Relaxed structures from a DFT study of these cases:
- the reaction O-[C4H12NSi]* + Ru(EtCp)2 → O-Ru(EtCp)* + [C4H12NSi]EtCp (Ru(EtCp)2 = bis(ethylcyclopentadienyl)ruthenium) at a full inhibitor layer of bis(dimethylamino)dimethylsilane (bound by SiMe2(NMe2)2 + H* → SiC4H12N* + C2H7N; 0.7 per nm²) on methylated amorphous SiO2 (a model of SiOCH), with 2.8 Si-CH3 and 1.4 OH per nm²
- the reaction O-H* + Ru(EtCp)2 → O-Ru(EtCp)* + EtCpH (Ru(EtCp)2 = bis(ethylcyclopentadienyl)ruthenium) at a full inhibitor layer of bis(dimethylamino)dimethylsilane (bound by SiMe2(NMe2)2 + H* → SiC4H12N* + C2H7N; 0.7 per nm²) on methylated amorphous SiO2 (a model of SiOCH), with 2.8 Si-CH3 and 1.4 OH per nm²
- bis(ethylcyclopentadienyl)ruthenium adsorbed on a full inhibitor layer of bis(dimethylamino)dimethylsilane (bound by SiMe2(NMe2)2 + H* → SiC4H12N* + C2H7N; 0.7 per nm²) on methylated amorphous SiO2 (a model of SiOCH), with 2.8 Si-CH3 and 1.4 OH per nm²

They can include metastable forms and reference structures, such as a clean host or a free molecule. Learned potentials proposed many of the starting structures, and made any amorphous part.

A slab (C22H49NO56RuSi30), relaxed in r2SCAN+rVV10 with the first 34 atoms held:
159
Lattice="12.0481 0 0 -0.1842 12.0409 0 0 0 30" pbc="T T F"
H 6.495 8.504 6
H 1.397 2.37 6.221
H 5.891 4.253 6.189
H 11.44 11.547 6.236
O 0.269 11.591 6.618
O 0.771 2.226 6.933
O 8.161 3.645 7.092
H 10.633 4.226 7.212
Si 6.606 3.958 7.436
Si 6.571 8.685 7.449
Si 0.771 0.764 7.654
O 7.192 10.182 7.744
H 2.94 4.14 7.884
Si 9.444 3.98 8.027
O 5.941 2.668 8.148
O 7.549 7.546 8.092
O 5.076 8.57 8.086
O 2.237 0.405 8.21
O 6.488 5.182 8.481
O 9.145 0.083 8.704
O 11.695 0.874 8.784
O 9.067 5.368 8.81
O 3.884 10.753 8.875
O 9.703 2.679 8.951
Si 7.654 6.183 8.968
Si 7.948 10.878 9.001
Si 3.326 0.06 9.346
Si 10.2 1.178 9.301
Si 4.285 9.267 9.312
O 8.806 9.659 9.647
O 2.968 8.441 9.835
O 6.863 11.426 10.101
O 5.329 9.28 10.562
O 2.308 11.819 10.685
Si 3.016 4.3 9.331
O 3.018 5.895 9.467
O 4.474 1.163 9.663
Si 5.368 2.514 9.67
O 4.382 3.743 9.991
O 1.8 3.609 10.155
O 7.294 6.473 10.51
Si 2.855 7.023 10.581
O 6.537 2.63 10.811
O 10.329 1.086 10.903
Si 9.206 9.478 11.211
O 1.418 6.785 11.298
O 10.687 10.018 11.477
O 11.731 3.26 11.555
O 4.14 7.033 11.584
Si 1.302 3.316 11.67
O 9.015 7.965 11.718
Si 7.098 11.466 11.714
Si 10.471 2.327 11.932
O 9.045 3.153 11.875
Si 7.665 7.095 11.946
Si 4.968 8.406 11.921
Si 7.581 2.412 12.037
Si 2.009 0.294 12.133
O 7.937 0.848 12.053
O 8.184 10.353 12.096
O 1.971 1.928 12.21
O 0.321 11.828 12.339
O 6.409 7.976 12.521
O 1.697 4.568 12.657
O 5.873 11.266 12.749
Si 1.17 6.117 12.761
Si 11.442 10.596 12.782
O 3.969 9.251 12.866
O 7.978 5.949 13.013
O 0.29 9.346 13.277
O 2.751 11.626 13.258
O 10.765 1.803 13.418
O 11.71 6.121 13.358
O 7.073 2.749 13.54
H 9.238 3.907 13.718
O 1.94 7.163 13.757
O 10.408 11.219 13.881
Si 3.35 10.286 13.955
Si 1.139 8.474 14.35
Si 5.97 11.245 14.413
Si 10.318 0.678 14.496
Si 8.498 5.778 14.55
O 9.193 4.297 14.602
H 8.276 10.353 14.718
O 8.762 0.972 14.807
H 7.034 9.107 14.758
O 6.213 0.726 14.944
Si 7.383 1.852 14.907
Si 11.275 6.495 14.921
O 9.692 6.85 14.891
O 2.265 9.501 14.886
O 4.536 10.7 14.948
H 2.884 2.111 15.004
H 1.143 2.414 15
C 7.272 10.126 15.066
O 0.052 7.856 15.377
H 6.245 5.466 15.482
C 1.996 2.186 15.641
H 11.521 4.167 15.649
C 7.132 6.048 15.734
H 6.845 7.101 15.718
O 11.168 0.865 15.827
H 2.926 5.608 15.754
C 11.712 5.144 16.091
H 7.257 10.165 16.159
N 1.781 0.93 16.343
H 2.143 3.037 16.327
H 3.817 8.089 16.28
H 0.709 5.215 16.402
H 3.829 0.5 16.494
C 7.293 2.764 16.494
H 6.416 3.409 16.553
C 3.582 5.883 16.566
H 8.184 3.36 16.677
H 7.419 5.805 16.758
C 4.067 7.199 16.837
Si 0.223 0.627 17.018
H 11.098 5.225 16.992
H 0.553 10.237 17.035
C 2.943 0.549 17.132
H 7.205 2.013 17.284
H 4.928 9.886 17.348
C 4.144 4.997 17.535
H 3.974 3.932 17.598
H 10.973 10.566 17.634
C -0.041 10.921 17.645
H 2.616 11.602 17.573
H 3.156 1.262 17.947
H 11.783 2.859 17.923
H 0.223 7.359 17.907
C 4.937 7.138 17.973
H 6.725 8.269 18.058
C 11.813 1.853 18.348
C 4.979 5.771 18.399
C 5.093 9.632 18.396
C 5.741 8.261 18.548
Ru 2.937 6.498 18.569
H 0.313 10.849 18.676
H 10.831 1.644 18.779
C 0.844 7.1 18.752
H 5.72 10.411 18.835
H 4.121 9.651 18.893
H 0.532 4.892 19.002
H 0.494 1.854 19.163
H 5.56 5.389 19.225
C 1.011 5.803 19.327
H 1.755 9.066 19.297
C 1.663 8.008 19.486
H 5.935 8.052 19.605
C 1.933 5.918 20.412
C 2.343 7.287 20.518
H 2.263 5.107 21.042
H 3.734 8.761 21.13
H 4.885 6.509 21.338
C 3.233 7.888 21.56
C 4.266 6.927 22.134
H 2.607 8.272 22.375
H 3.789 6.096 22.656
H 4.916 7.435 22.847

A slab (C22H49NO56RuSi30), relaxed in r2SCAN+rVV10 with the first 34 atoms held:
159
Lattice="12.0481 0 0 -0.1842 12.0409 0 0 0 30" pbc="T T F"
H 6.495 8.504 6
H 1.397 2.37 6.221
H 5.891 4.253 6.189
H 11.44 11.547 6.236
O 0.269 11.591 6.618
O 0.771 2.226 6.933
O 8.161 3.645 7.092
H 10.633 4.226 7.212
Si 6.606 3.958 7.436
Si 6.571 8.685 7.449
Si 0.771 0.764 7.654
O 7.192 10.182 7.744
H 2.94 4.14 7.884
Si 9.444 3.98 8.027
O 5.941 2.668 8.148
O 7.549 7.546 8.092
O 5.076 8.57 8.086
O 2.237 0.405 8.21
O 6.488 5.182 8.481
O 9.145 0.083 8.704
O 11.695 0.874 8.784
O 9.067 5.368 8.81
O 3.884 10.753 8.875
O 9.703 2.679 8.951
Si 7.654 6.183 8.968
Si 7.948 10.878 9.001
Si 3.326 0.06 9.346
Si 10.2 1.178 9.301
Si 4.285 9.267 9.312
O 8.806 9.659 9.647
O 2.968 8.441 9.835
O 6.863 11.426 10.101
O 5.329 9.28 10.562
O 2.308 11.819 10.685
Si 3.019 4.298 9.33
O 3.021 5.893 9.467
O 4.473 1.163 9.662
Si 5.369 2.512 9.671
O 4.386 3.744 9.991
O 1.804 3.603 10.151
O 7.3 6.465 10.514
Si 2.853 7.023 10.578
O 6.533 2.619 10.818
O 10.327 1.087 10.902
Si 9.199 9.476 11.213
O 1.409 6.79 11.284
O 11.727 3.267 11.537
O 10.678 10.023 11.478
O 4.134 7.035 11.586
Si 1.298 3.319 11.665
O 9.016 7.962 11.719
Si 7.094 11.467 11.715
Si 10.465 2.339 11.919
O 9.039 3.16 11.854
Si 4.97 8.403 11.919
Si 7.584 2.41 12.04
Si 7.67 7.087 11.952
Si 1.999 0.299 12.128
O 7.941 0.844 12.067
O 8.171 10.345 12.097
O 1.963 1.932 12.212
O 0.31 11.835 12.33
O 6.408 7.966 12.52
O 1.691 4.575 12.645
Si 1.161 6.121 12.747
O 5.865 11.272 12.749
Si 11.426 10.609 12.782
O 3.977 9.254 12.868
O 7.99 5.952 13.029
O 0.271 9.361 13.287
O 2.733 11.625 13.258
O 10.749 1.828 13.409
O 11.702 6.126 13.35
O 7.097 2.753 13.549
O 1.933 7.176 13.734
H 9.244 3.892 13.766
Si 3.35 10.29 13.948
O 10.39 11.244 13.873
Si 1.131 8.479 14.34
Si 5.966 11.25 14.413
Si 10.342 0.707 14.501
O 9.19 4.299 14.64
Si 8.5 5.783 14.569
H 7.036 9.104 14.742
H 8.266 10.363 14.713
O 6.24 0.726 14.943
O 8.797 1.01 14.873
Si 7.396 1.864 14.924
Si 11.286 6.481 14.923
O 9.704 6.84 14.915
O 2.26 9.505 14.875
O 4.522 10.725 14.949
C 7.264 10.123 15.059
O 0.057 7.849 15.373
H 6.231 5.517 15.477
H 11.689 4.149 15.595
C 7.129 6.074 15.744
H 6.867 7.134 15.736
O 11.297 0.883 15.765
H 2.983 5.916 15.789
H 2.713 0.883 16.097
C 11.769 5.126 16.074
H 7.248 10.154 16.152
H 3.936 8.371 16.334
H 0.742 5.277 16.434
C 7.232 2.792 16.497
H 6.348 3.43 16.497
C 3.631 6.171 16.614
H 8.105 3.399 16.721
H 2 11.357 16.735
H 7.397 5.816 16.77
H 11.111 5.118 16.947
C 4.149 7.473 16.894
H 0.119 10.135 16.897
C 2.407 0.348 17.009
H 10.43 10.323 17.038
H 1.822 2.981 17.21
Si 11.716 0.469 17.315
H 7.104 2.053 17.292
H 5.076 10.132 17.402
C 11.386 10.662 17.448
C 4.14 5.273 17.602
H 3.272 0.331 17.684
N 1.267 0.976 17.659
H 3.933 4.215 17.667
H 0.253 7.609 17.818
C 1.564 2.336 18.064
C 4.986 7.392 18.055
H 10.464 2.415 18.208
H 6.801 8.476 18.185
H 9.511 0.941 18.26
C 10.512 1.346 18.428
C 4.973 6.025 18.488
C 5.194 9.884 18.458
H 11.44 10.334 18.488
H 0.713 2.783 18.576
Ru 2.95 6.809 18.59
C 5.802 8.499 18.645
C 0.851 7.398 18.691
H 2.415 2.351 18.757
H 4.203 9.93 18.912
H 5.822 10.652 18.916
H 0.556 5.201 19.022
H 1.736 9.399 19.171
H 5.512 5.632 19.338
C 1.017 6.129 19.325
C 1.645 8.347 19.406
H 10.752 1.222 19.485
H 5.958 8.297 19.709
C 1.911 6.298 20.428
C 2.305 7.677 20.487
H 2.241 5.517 21.095
H 3.698 9.164 21.07
H 4.798 6.91 21.45
C 3.165 8.326 21.527
C 4.156 7.381 22.195
H 2.512 8.765 22.292
H 3.641 6.588 22.74
H 4.785 7.917 22.907

A slab (C22H49NO56RuSi30), relaxed in r2SCAN+rVV10 with the first 34 atoms held:
159
Lattice="12.0481 0 0 -0.1842 12.0409 0 0 0 30" pbc="T T F"
H 6.495 8.504 6
H 1.397 2.37 6.221
H 5.891 4.253 6.189
H 11.44 11.547 6.236
O 0.269 11.591 6.618
O 0.771 2.226 6.933
O 8.161 3.645 7.092
H 10.633 4.226 7.212
Si 6.606 3.958 7.436
Si 6.571 8.685 7.449
Si 0.771 0.764 7.654
O 7.192 10.182 7.744
H 2.94 4.14 7.884
Si 9.444 3.98 8.027
O 5.941 2.668 8.148
O 7.549 7.546 8.092
O 5.076 8.57 8.086
O 2.237 0.405 8.21
O 6.488 5.182 8.481
O 9.145 0.083 8.704
O 11.695 0.874 8.784
O 9.067 5.368 8.81
O 3.884 10.753 8.875
O 9.703 2.679 8.951
Si 7.654 6.183 8.968
Si 7.948 10.878 9.001
Si 3.326 0.06 9.346
Si 10.2 1.178 9.301
Si 4.285 9.267 9.312
O 8.806 9.659 9.647
O 2.968 8.441 9.835
O 6.863 11.426 10.101
O 5.329 9.28 10.562
O 2.308 11.819 10.685
Si 3.014 4.3 9.331
O 3.012 5.894 9.468
O 4.473 1.164 9.663
Si 5.366 2.515 9.669
O 4.381 3.744 9.99
O 1.799 3.605 10.152
O 7.297 6.472 10.511
Si 2.853 7.024 10.581
O 6.536 2.632 10.808
O 10.328 1.088 10.903
Si 9.205 9.48 11.213
O 1.416 6.788 11.299
O 10.684 10.024 11.486
O 11.729 3.261 11.552
O 4.14 7.032 11.583
Si 1.301 3.315 11.668
O 9.016 7.967 11.718
Si 7.096 11.467 11.714
Si 10.468 2.331 11.931
O 9.042 3.155 11.873
Si 7.667 7.094 11.948
Si 4.968 8.404 11.92
Si 7.577 2.414 12.036
Si 2.008 0.293 12.134
O 7.933 0.849 12.053
O 8.182 10.355 12.097
O 1.97 1.927 12.208
O 0.32 11.826 12.339
O 6.409 7.974 12.52
O 1.698 4.568 12.652
O 5.87 11.263 12.748
Si 1.17 6.115 12.761
Si 11.439 10.6 12.793
O 3.966 9.249 12.864
O 7.986 5.951 13.016
O 0.281 9.346 13.29
O 2.751 11.623 13.257
O 10.761 1.809 13.418
O 11.711 6.115 13.362
O 7.066 2.753 13.537
H 9.228 3.897 13.723
O 1.94 7.164 13.754
O 10.412 11.231 13.895
Si 3.349 10.283 13.954
Si 1.137 8.472 14.353
Si 5.97 11.244 14.411
Si 10.314 0.693 14.502
O 9.186 4.289 14.606
Si 8.499 5.774 14.554
H 8.276 10.353 14.707
O 8.756 0.983 14.807
H 7.035 9.108 14.777
O 6.206 0.727 14.937
Si 7.373 1.857 14.905
Si 11.282 6.482 14.928
O 9.699 6.836 14.904
O 2.265 9.498 14.886
O 4.537 10.694 14.945
H 2.926 1.986 15.043
H 1.197 2.357 15.029
C 7.275 10.132 15.067
O 0.056 7.846 15.384
H 6.243 5.464 15.47
C 2.037 2.092 15.674
H 11.513 4.151 15.657
C 7.125 6.051 15.726
H 6.833 7.102 15.697
O 11.16 0.904 15.834
H 2.933 5.62 15.792
C 11.728 5.127 16.091
H 7.27 10.187 16.16
H 3.844 8.102 16.282
N 1.768 0.841 16.368
H 2.213 2.934 16.365
H 0.733 5.184 16.376
C 7.261 2.771 16.49
H 6.376 3.408 16.533
H 3.805 0.369 16.553
C 3.597 5.899 16.597
H 8.143 3.375 16.686
H 7.4 5.82 16.756
C 4.092 7.216 16.849
Si 0.193 0.598 17.03
H 11.138 5.219 17.008
H 0.345 10.177 16.974
C 2.905 0.415 17.172
H 7.165 2.021 17.28
H 4.942 9.906 17.344
C 4.155 5.022 17.579
C -0.166 10.889 17.627
H 2.55 11.456 17.577
H 3.971 3.961 17.665
H 10.825 10.612 17.657
H 0.271 7.404 17.884
H 3.114 1.099 18.013
H 11.886 2.839 17.977
C 4.965 7.166 17.986
H 6.755 8.294 18.029
C 11.841 1.822 18.376
C 4.996 5.804 18.432
C 5.136 9.665 18.39
C 5.782 8.292 18.539
Ru 2.963 6.545 18.585
H 0.228 10.765 18.638
C 0.877 7.157 18.742
H 10.839 1.669 18.784
H 5.779 10.445 18.802
H 4.179 9.693 18.915
H 0.558 4.953 19.022
H 0.506 1.754 19.202
H 5.567 5.432 19.271
C 1.035 5.868 19.339
H 1.81 9.126 19.257
C 1.699 8.073 19.468
H 5.996 8.09 19.593
C 1.951 5.995 20.43
C 2.369 7.364 20.519
H 2.282 5.19 21.069
H 3.746 8.854 21.13
H 4.931 6.63 21.347
C 3.253 7.977 21.56
C 4.295 7.029 22.139
H 2.62 8.355 22.373
H 3.826 6.183 22.645
H 4.926 7.541 22.867

A slab (C8H31NO56Si30), relaxed in r2SCAN+rVV10 with the first 34 atoms held:
126
Lattice="12.0481 0 0 -0.1842 12.0409 0 0 0 27.5" pbc="T T F"
H 6.495 8.504 6
H 1.397 2.37 6.221
H 5.891 4.253 6.189
H 11.44 11.547 6.235
O 0.269 11.591 6.618
O 0.771 2.226 6.933
O 8.161 3.645 7.092
H 10.633 4.226 7.212
Si 6.606 3.958 7.436
Si 6.571 8.685 7.449
Si 0.771 0.764 7.654
O 7.192 10.182 7.743
H 2.94 4.14 7.884
Si 9.444 3.98 8.027
O 5.941 2.668 8.148
O 7.549 7.546 8.092
O 5.076 8.57 8.086
O 2.237 0.405 8.21
O 6.488 5.182 8.481
O 9.145 0.083 8.704
O 11.695 0.874 8.784
O 9.067 5.368 8.81
O 3.884 10.753 8.875
O 9.703 2.679 8.951
Si 7.654 6.183 8.968
Si 7.948 10.878 9
Si 3.326 0.06 9.347
Si 10.2 1.178 9.301
Si 4.285 9.267 9.312
O 8.806 9.659 9.647
O 2.968 8.441 9.835
O 6.863 11.426 10.101
O 5.329 9.28 10.562
O 2.308 11.819 10.685
Si 3.013 4.301 9.33
O 3.008 5.895 9.468
O 4.473 1.164 9.663
Si 5.365 2.516 9.669
O 4.381 3.746 9.989
O 1.798 3.604 10.15
O 7.305 6.468 10.515
Si 2.849 7.024 10.582
O 6.535 2.635 10.808
O 10.325 1.088 10.904
Si 9.207 9.486 11.213
O 1.41 6.789 11.299
O 11.729 3.258 11.548
O 10.683 10.036 11.486
O 4.138 7.031 11.581
Si 1.301 3.314 11.666
O 9.02 7.972 11.72
Si 7.095 11.469 11.713
Si 10.467 2.331 11.93
O 9.041 3.156 11.875
Si 7.673 7.098 11.95
Si 4.967 8.402 11.918
Si 7.576 2.416 12.034
Si 2.015 0.294 12.136
O 7.931 0.851 12.053
O 8.182 10.358 12.097
O 1.976 1.929 12.206
O 0.325 11.835 12.345
O 6.408 7.971 12.518
O 1.689 4.568 12.651
O 5.868 11.264 12.743
Si 1.162 6.116 12.762
Si 11.443 10.607 12.792
O 3.968 9.247 12.863
O 7.996 5.966 13.03
O 0.285 9.35 13.278
O 2.76 11.622 13.256
O 10.762 1.813 13.418
O 11.703 6.117 13.372
O 7.064 2.755 13.537
H 9.218 3.896 13.734
O 1.935 7.165 13.751
O 10.42 11.237 13.901
Si 3.356 10.28 13.957
Si 1.14 8.478 14.345
Si 5.972 11.24 14.406
Si 10.316 0.698 14.505
O 9.172 4.285 14.618
Si 8.498 5.775 14.569
H 7.065 9.114 14.731
H 8.288 10.377 14.702
O 8.755 0.984 14.8
O 6.207 0.724 14.932
Si 7.372 1.852 14.9
H 2.84 2.068 14.93
Si 11.291 6.492 14.942
O 9.701 6.821 14.945
O 2.266 9.499 14.885
O 4.546 10.686 14.946
C 7.288 10.133 15.049
H 1.124 2.472 15.072
H 6.235 5.442 15.437
O 0.058 7.863 15.38
C 2.006 2.16 15.635
C 7.098 6.042 15.727
H 6.801 7.092 15.696
O 11.143 0.919 15.846
H 11.361 4.2 15.832
H 0.836 5.068 16.117
C 11.795 5.161 16.106
H 7.273 10.162 16.142
N 1.766 0.884 16.291
H 2.26 2.962 16.347
H 3.822 0.496 16.399
C 7.26 2.752 16.494
H 6.348 3.346 16.558
H 8.118 3.391 16.681
H 7.362 5.803 16.758
H 0.248 10.186 16.799
C 2.937 0.437 17.035
Si 0.219 0.606 17.001
H 11.477 5.411 17.121
H 7.212 1.991 17.276
H 2.637 11.437 17.341
C -0.098 10.884 17.563
H 10.907 10.646 17.785
H 3.132 1.047 17.933
H 11.927 2.819 18.048
C 11.89 1.784 18.395
H 0.48 10.699 18.471
H 10.896 1.609 18.815
H 0.567 1.678 19.206

A slab (C22H49NO56RuSi30), relaxed in r2SCAN+rVV10 with the first 34 atoms held:
159
Lattice="12.0481 0 0 -0.1842 12.0409 0 0 0 30" pbc="T T F"
H 6.495 8.504 6
H 1.397 2.37 6.221
H 5.891 4.253 6.189
H 11.44 11.547 6.235
O 0.269 11.591 6.618
O 0.771 2.226 6.933
O 8.161 3.645 7.092
H 10.633 4.226 7.212
Si 6.606 3.958 7.436
Si 6.571 8.685 7.449
Si 0.771 0.764 7.654
O 7.192 10.182 7.744
H 2.94 4.14 7.884
Si 9.444 3.98 8.027
O 5.941 2.668 8.148
O 7.549 7.546 8.092
O 5.076 8.57 8.086
O 2.237 0.405 8.21
O 6.488 5.182 8.481
O 9.145 0.083 8.704
O 11.695 0.874 8.784
O 9.067 5.368 8.81
O 3.884 10.753 8.875
O 9.703 2.679 8.951
Si 7.654 6.183 8.968
Si 7.948 10.878 9.001
Si 3.326 0.06 9.346
Si 10.2 1.178 9.301
Si 4.285 9.267 9.312
O 8.806 9.659 9.647
O 2.968 8.441 9.835
O 6.863 11.426 10.101
O 5.329 9.28 10.562
O 2.308 11.819 10.685
Si 3.031 4.285 9.32
O 3.064 5.882 9.443
O 4.475 1.159 9.663
Si 5.367 2.511 9.661
O 4.388 3.737 9.997
O 1.819 3.553 10.114
Si 2.864 7.011 10.546
O 7.318 6.366 10.55
O 6.549 2.644 10.768
O 10.357 1.099 10.903
O 1.396 6.744 11.187
Si 9.177 9.464 11.211
O 11.76 3.275 11.536
O 10.66 9.973 11.532
Si 1.328 3.281 11.635
O 4.118 7.043 11.589
O 8.997 7.932 11.625
O 9.066 3.202 11.73
Si 7.099 11.502 11.727
Si 10.468 2.381 11.896
Si 4.988 8.393 11.917
O 7.952 0.89 12.013
Si 7.629 2.469 11.959
Si 7.696 7.029 11.98
Si 1.963 0.254 12.125
O 8.153 10.349 12.097
O 1.948 1.887 12.219
O 0.277 11.783 12.321
O 6.418 7.93 12.497
O 1.786 4.545 12.575
Si 1.183 6.066 12.644
Si 11.392 10.582 12.832
O 5.902 11.358 12.821
O 4.058 9.251 12.927
O 11.731 5.988 13.247
O 8.081 6.067 13.211
O 2.656 11.532 13.246
O 10.716 1.872 13.403
O 7.13 2.87 13.448
O 0.184 9.34 13.443
O 1.919 7.153 13.614
H 10.062 8.3 13.897
O 10.363 11.271 13.893
H 8.467 9.016 14.013
Si 3.315 10.244 13.977
H 5.487 4.81 14.381
Si 1.098 8.362 14.357
Si 10.248 0.737 14.452
H 4.596 7.366 14.459
C 9.161 8.348 14.508
Si 5.859 11.456 14.484
O 8.673 0.975 14.71
Si 8.542 6.619 14.728
Si 7.384 1.985 14.813
O 6.1 0.984 14.925
Si 11.508 6.052 14.892
O 2.272 9.365 14.883
O 4.417 10.866 14.965
C 4.845 5.234 15.141
O 9.941 5.835 15.172
C 4.429 6.611 15.205
H 8.107 10.634 15.164
H 1.506 1.837 15.422
H 0.008 3.734 15.355
O 0.095 7.542 15.359
H 6.839 9.419 15.435
H 9.437 8.787 15.467
C 7.074 10.485 15.452
H 1.451 4.74 15.583
H 3.068 1.041 15.651
C 0.371 4.692 15.737
O 11.068 0.972 15.811
O 7.463 6.363 15.837
C 2.135 1.321 16.15
H 8.636 3.51 16.187
C 7.653 3.04 16.28
C 4.387 4.576 16.293
H 6.931 3.843 16.421
C 3.672 6.774 16.409
H 4.563 3.539 16.545
H 6.957 10.833 16.484
H 11.257 9.883 16.583
N 1.46 0.134 16.654
H 3.183 7.686 16.719
H 0.176 4.713 16.812
Ru 5.683 6.364 16.885
H 2.389 2.038 16.95
H 3.058 11.131 17.025
Si 11.837 0.245 17.067
C 3.668 5.518 17.108
H 7.668 2.404 17.169
H 8.374 7.96 17.337
H 9.867 10.631 17.373
C 10.961 10.585 17.365
C 2.13 11.397 17.538
H 9.081 5.342 17.638
H 5.911 9.125 17.701
H 1.633 10.468 17.825
H 1.217 6.495 17.975
C 6.28 8.145 17.973
H 2.364 4.256 18.178
C 7.74 7.857 18.218
H 11.857 2.376 18.314
H 11.274 10.172 18.326
C 2.908 5.189 18.36
C 11.526 1.356 18.533
H 2.4 11.943 18.458
C 8.864 5.557 18.695
C 7.67 6.431 18.698
H 10.461 1.399 18.776
C 1.916 6.269 18.782
C 5.513 7.237 18.769
H 9.72 6.151 19.04
H 2.416 7.202 19.047
H 8.171 8.487 19.015
H 7.904 3.668 19.15
C 6.393 6.143 19.126
H 3.6 4.972 19.181
H 4.528 7.395 19.18
H 0.012 1.012 19.422
H 9.645 3.674 19.413
C 8.74 4.275 19.502
H 6.087 5.237 19.629
H 1.342 5.944 19.652
H 8.578 4.489 20.561

A slab (C15H39NO56RuSi30), relaxed in r2SCAN+rVV10 with the first 34 atoms held:
142
Lattice="12.0481 0 0 -0.1842 12.0409 0 0 0 30" pbc="T T F"
H 6.495 8.504 6
H 1.397 2.37 6.221
H 5.891 4.253 6.189
H 11.44 11.547 6.235
O 0.269 11.591 6.618
O 0.771 2.226 6.933
O 8.161 3.645 7.092
H 10.633 4.226 7.212
Si 6.606 3.958 7.436
Si 6.571 8.685 7.449
Si 0.771 0.764 7.654
O 7.192 10.182 7.744
H 2.94 4.14 7.884
Si 9.444 3.98 8.027
O 5.941 2.668 8.148
O 7.549 7.546 8.092
O 5.076 8.57 8.086
O 2.237 0.405 8.21
O 6.488 5.182 8.481
O 9.145 0.083 8.704
O 11.695 0.874 8.784
O 9.067 5.368 8.81
O 3.884 10.753 8.875
O 9.703 2.679 8.951
Si 7.654 6.183 8.968
Si 7.948 10.878 9.001
Si 3.326 0.06 9.346
Si 10.2 1.178 9.301
Si 4.285 9.267 9.312
O 8.806 9.659 9.647
O 2.968 8.441 9.835
O 6.863 11.426 10.101
O 5.329 9.28 10.562
O 2.308 11.819 10.685
Si 3.03 4.282 9.318
O 3.069 5.879 9.435
O 4.475 1.159 9.663
Si 5.367 2.51 9.662
O 4.387 3.737 10.002
O 1.817 3.543 10.102
O 7.321 6.385 10.54
Si 2.863 7.008 10.537
O 6.542 2.643 10.777
O 10.348 1.095 10.904
O 1.389 6.743 11.16
Si 9.18 9.476 11.214
O 11.761 3.26 11.53
O 10.655 10.008 11.529
Si 1.329 3.278 11.626
O 4.12 7.036 11.577
O 9.014 7.948 11.648
O 9.063 3.2 11.715
Si 7.092 11.499 11.731
Si 10.463 2.379 11.896
Si 4.994 8.384 11.917
O 7.935 0.889 12.037
Si 7.629 2.472 11.964
Si 7.713 7.032 11.968
Si 1.961 0.256 12.125
O 8.146 10.346 12.101
O 1.961 1.891 12.216
O 0.272 11.804 12.344
O 1.785 4.554 12.547
O 6.424 7.91 12.497
Si 1.172 6.072 12.619
Si 11.364 10.615 12.845
O 5.896 11.338 12.824
O 4.066 9.233 12.934
H 4.747 4.807 13.029
O 8.128 6.016 13.139
O 11.726 5.971 13.225
O 2.659 11.524 13.235
O 10.69 1.89 13.411
O 7.146 2.896 13.453
O 0.129 9.364 13.473
O 1.889 7.178 13.58
O 10.312 11.303 13.884
Si 3.307 10.231 13.968
C 4.444 4.871 14.064
H 9.955 8.357 14.138
H 8.286 8.891 14.135
Si 1.067 8.371 14.348
Si 10.224 0.766 14.472
H 4.473 7.085 14.477
Si 5.839 11.455 14.485
H 4.159 2.717 14.629
Si 8.548 6.472 14.69
C 8.998 8.26 14.652
O 8.657 1.042 14.769
Si 7.336 2.011 14.823
C 4.318 6.079 14.832
O 6.067 0.993 14.888
C 4.127 3.758 14.914
Si 11.53 6.025 14.876
O 2.255 9.359 14.865
O 4.4 10.863 14.962
O 9.969 5.763 15.136
H 8.079 10.648 15.25
O 0.074 7.531 15.339
H 0.015 3.73 15.466
H 1.49 4.713 15.468
H 6.789 9.463 15.531
C 7.035 10.524 15.513
Ru 5.797 4.88 15.645
H 1.571 1.762 15.695
C 0.431 4.706 15.73
O 7.432 6 15.708
H 9.131 8.639 15.666
O 11.069 0.97 15.817
H 3.056 0.813 15.856
C 3.834 4.27 16.206
C 3.958 5.707 16.178
H 8.253 3.797 16.306
C 2.138 1.117 16.369
C 7.48 3.029 16.356
H 4.372 8.505 16.435
H 6.885 10.909 16.527
H 11.002 9.863 16.57
N 1.174 11.986 16.736
H 6.511 3.442 16.758
H 0.352 4.825 16.814
Si 11.736 0.181 17.101
H 3.596 3.686 17.083
H 2.872 10.804 17.084
H 2.433 1.715 17.247
H 7.753 2.336 17.159
C 3.717 6.632 17.324
H 2.657 6.922 17.31
H 5.649 7.608 17.267
C 4.592 7.881 17.303
H 9.646 10.692 17.339
C 10.733 10.574 17.355
C 1.938 11.079 17.581
H 1.378 10.16 17.762
H 4.416 8.489 18.191
H 3.87 6.077 18.255
H 10.995 10.127 18.316
H 11.89 2.299 18.356
C 11.465 1.312 18.556
H 2.198 11.526 18.555
H 10.402 1.449 18.767
H 11.937 0.922 19.461
